Relaxed structures: SrHfO3/KTa0.75Nb0.25O3 on NdScO3(001)

Each layer is strained to the substrate's lattice, and an alloy is one ordered cell. In a superlattice, the layers' middles were held while the interfaces relaxed.

Bulk SrHfO3, strained in its (001) plane, started from a⁻a⁻c⁻ tilts (SrHfO3), relaxed in r2SCAN:
{"group": "C2/c", "cell": {"a": 10.068, "b": 5.683, "c": 5.683, "beta": 124.2}, "sites": [["Hf", "4d", 0.25, 0.25, 0.5], ["O", "4e", 0, 0.2767, 0.25], ["O", "8f", 0.2386, 0.056, 0.1827], ["Sr", "4e", 0, 0.2551, 0.75]]}

A superlattice of the two layers (13 Hf, 11 K, 3 Nb, 72 O, 13 Sr and 8 Ta atoms), relaxed in r2SCAN:
120
Lattice="5.683 0 0 0 5.683 0 0 0.0004 48.7698" pbc="T T T"
O 0.07 0.012 1.963
K 5.673 2.824 2.003
O 2.783 2.86 2.041
K 2.85 5.655 2.003
O 1.419 1.441 4.007
O 4.264 1.441 3.965
Nb 2.839 2.728 3.976
O 1.414 4.296 4.006
O 4.279 4.296 3.963
Ta 0.008 5.581 3.995
O 5.674 0.014 5.973
K 5.682 2.819 5.981
O 2.851 2.856 5.986
K 2.846 5.654 5.98
Ta 0 0 7.964
O 1.421 1.421 7.964
O 4.262 1.421 7.964
Ta 2.841 2.842 7.964
O 1.421 4.262 7.964
O 4.262 4.262 7.964
O 0 0 9.955
K 2.842 0 9.959
K 0 2.842 9.959
O 2.841 2.842 9.955
Ta 0 0 11.946
O 1.419 1.419 11.946
O 4.264 1.419 11.946
Nb 2.841 2.842 11.946
O 1.419 4.264 11.946
O 4.264 4.264 11.946
O 0 0 13.938
K 2.841 0 13.933
K 0 2.842 13.933
O 2.842 2.842 13.938
Ta 0.06 0.018 15.924
O 1.399 1.419 15.919
O 4.245 1.423 15.935
Ta 2.898 2.86 15.927
O 1.403 4.263 15.917
O 4.241 4.26 15.935
K 2.854 0.035 17.893
O 2.797 2.834 17.912
K 0.017 2.872 17.908
O 0.017 5.669 17.914
Ta 5.68 0.101 19.913
O 4.253 1.399 19.863
Nb 2.859 2.953 19.916
O 4.236 4.275 19.877
O 1.439 1.372 19.983
O 1.436 4.272 19.979
O 2.946 2.787 21.843
Sr 2.857 0.123 21.935
K 0.009 2.895 21.935
O 5.523 5.662 21.85
O 1.732 4.554 23.764
O 1.216 1.637 23.887
Hf 2.83 2.846 23.999
Hf 0.033 5.663 23.988
O 4.033 1.176 24.101
O 4.494 4.041 24.239
O 0.301 0.047 26.043
Sr 5.679 2.704 26.032
O 2.544 2.921 26.044
Sr 2.864 5.568 25.999
O 4.008 1.162 27.845
O 4.535 3.994 27.875
Hf 5.682 0 28.109
Hf 2.854 2.848 28.112
O 1.174 1.673 28.354
O 1.68 4.517 28.36
Sr 2.822 0.15 30.166
O 3.187 2.761 30.174
Sr 0.024 2.99 30.165
O 5.341 5.611 30.174
O 1.172 1.67 31.969
O 1.669 4.512 31.969
Hf 0 0 32.235
Hf 2.841 2.842 32.235
O 4.013 1.172 32.502
O 4.511 4.014 32.502
O 0.347 0.078 34.302
Sr 5.662 2.693 34.302
O 2.494 2.919 34.302
Sr 2.862 5.534 34.302
O 4.013 1.172 36.103
O 4.511 4.014 36.103
Hf 0 0 36.369
Hf 2.841 2.842 36.369
O 1.172 1.67 36.635
O 1.669 4.512 36.635
Sr 2.821 0.15 38.436
O 3.189 2.765 38.436
Sr 0.021 2.991 38.436
O 5.336 5.606 38.436
O 1.168 1.672 40.246
O 1.672 4.514 40.245
Hf 5.678 0.001 40.496
Hf 2.846 2.842 40.496
O 4.005 1.163 40.757
O 4.519 4.005 40.756
O 0.313 0.067 42.569
Sr 5.668 2.699 42.574
O 2.525 2.912 42.563
Sr 2.855 5.539 42.572
O 3.982 1.134 44.439
O 4.539 3.981 44.443
Hf 2.824 2.828 44.628
Hf 0.015 5.671 44.63
O 1.116 1.716 44.832
O 1.718 4.558 44.835
Sr 2.857 0.05 46.731
O 3.066 2.802 46.684
Sr 5.654 2.889 46.732
O 5.471 5.658 46.719
O 1.409 1.369 48.518
O 1.364 4.281 48.517
O 4.327 1.427 48.734
Hf 2.838 2.853 48.748
O 4.264 4.328 48.731
Ta 5.664 0.012 48.759
